Relaxed structures: Pm-3m CoAl(110) on Fm-3m Fe3Al(110)

2 cells of CoAl(110) on 1 of Fe3Al(110), with [1-10] along [1-10]; the film is strained by +2.2% and +2.2% in the plane and −0.6% along its normal. The learned potential PET-MAD placed the film on the substrate, for up to three pairs of terminations. DFT then relaxed up to 6 Å on each side of the interface, with the rest of the substrate held and the rest of the film rigid, and the same atoms of each slab alone.

The interface (18 Al, 12 Co and 18 Fe atoms), relaxed in r2SCAN+rVV10:
48
Lattice="4.0691 0 0 0 5.7546 0 0 0 35.84" pbc="T T F"
Al 2.035 0 6.852
Fe 0 1.439 6.852
Fe 2.035 2.877 6.852
Fe 0 4.316 6.852
Fe 0 0 8.887
Fe 2.035 1.439 8.887
Al 0 2.877 8.887
Fe 2.035 4.316 8.887
Al 2.035 0 10.921
Fe 0 1.439 10.921
Fe 2.035 2.877 10.921
Fe 0 4.316 10.921
Fe 2.035 1.447 12.946
Fe 2.035 4.308 12.947
Fe 0.001 0 12.968
Al 0.001 2.877 12.964
Al 2.036 0 14.96
Fe 0.001 1.444 15.017
Fe 2.035 2.878 14.987
Fe 0.001 4.311 15.017
Fe 0 0.001 17.038
Fe 2.034 1.433 17.014
Fe 2.034 4.323 17.014
Al 4.068 2.878 17.099
Al 2.032 0.001 19.065
Co 4.067 1.431 19.073
Al 2.032 2.879 19.116
Co 4.067 4.327 19.073
Al 4.066 0.002 21.053
Co 2.031 1.435 21.069
Al 4.066 2.879 21.051
Co 2.031 4.324 21.069
Al 2.031 0.002 23.039
Co 4.065 1.441 23.031
Al 2.031 2.88 23.035
Co 4.065 4.318 23.031
Al 4.065 0.002 25.013
Co 2.031 1.441 25.006
Al 4.065 2.88 25.013
Co 2.031 4.318 25.006
Co 4.065 1.44 26.949
Co 4.065 4.317 26.949
Al 2.029 0.002 26.991
Al 2.029 2.879 26.991
Co 2.03 1.439 28.866
Co 2.03 4.316 28.866
Al 4.064 0.002 29.005
Al 4.064 2.88 29.005

The strained slab of Pm-3m CoAl(110) alone (12 Al and 12 Co atoms), relaxed in r2SCAN+rVV10:
24
Lattice="4.0691 0 0 0 5.7546 0 0 0 23.04" pbc="T T F"
Al 2.031 0.003 6.514
Al 2.031 2.88 6.514
Co 4.066 1.44 6.664
Co 4.066 4.318 6.664
Al 4.066 0.002 8.548
Al 4.066 2.88 8.548
Co 2.031 1.441 8.579
Co 2.031 4.318 8.579
Al 2.031 0.002 10.528
Co 4.066 1.441 10.536
Al 2.031 2.88 10.528
Co 4.066 4.318 10.536
Al 4.065 0.002 12.509
Co 2.032 1.441 12.503
Al 4.065 2.879 12.509
Co 2.032 4.318 12.503
Co 4.065 1.44 14.445
Co 4.065 4.317 14.445
Al 2.03 0.002 14.487
Al 2.03 2.879 14.487
Co 2.031 1.439 16.362
Co 2.031 4.316 16.362
Al 4.065 0.002 16.501
Al 4.065 2.88 16.501
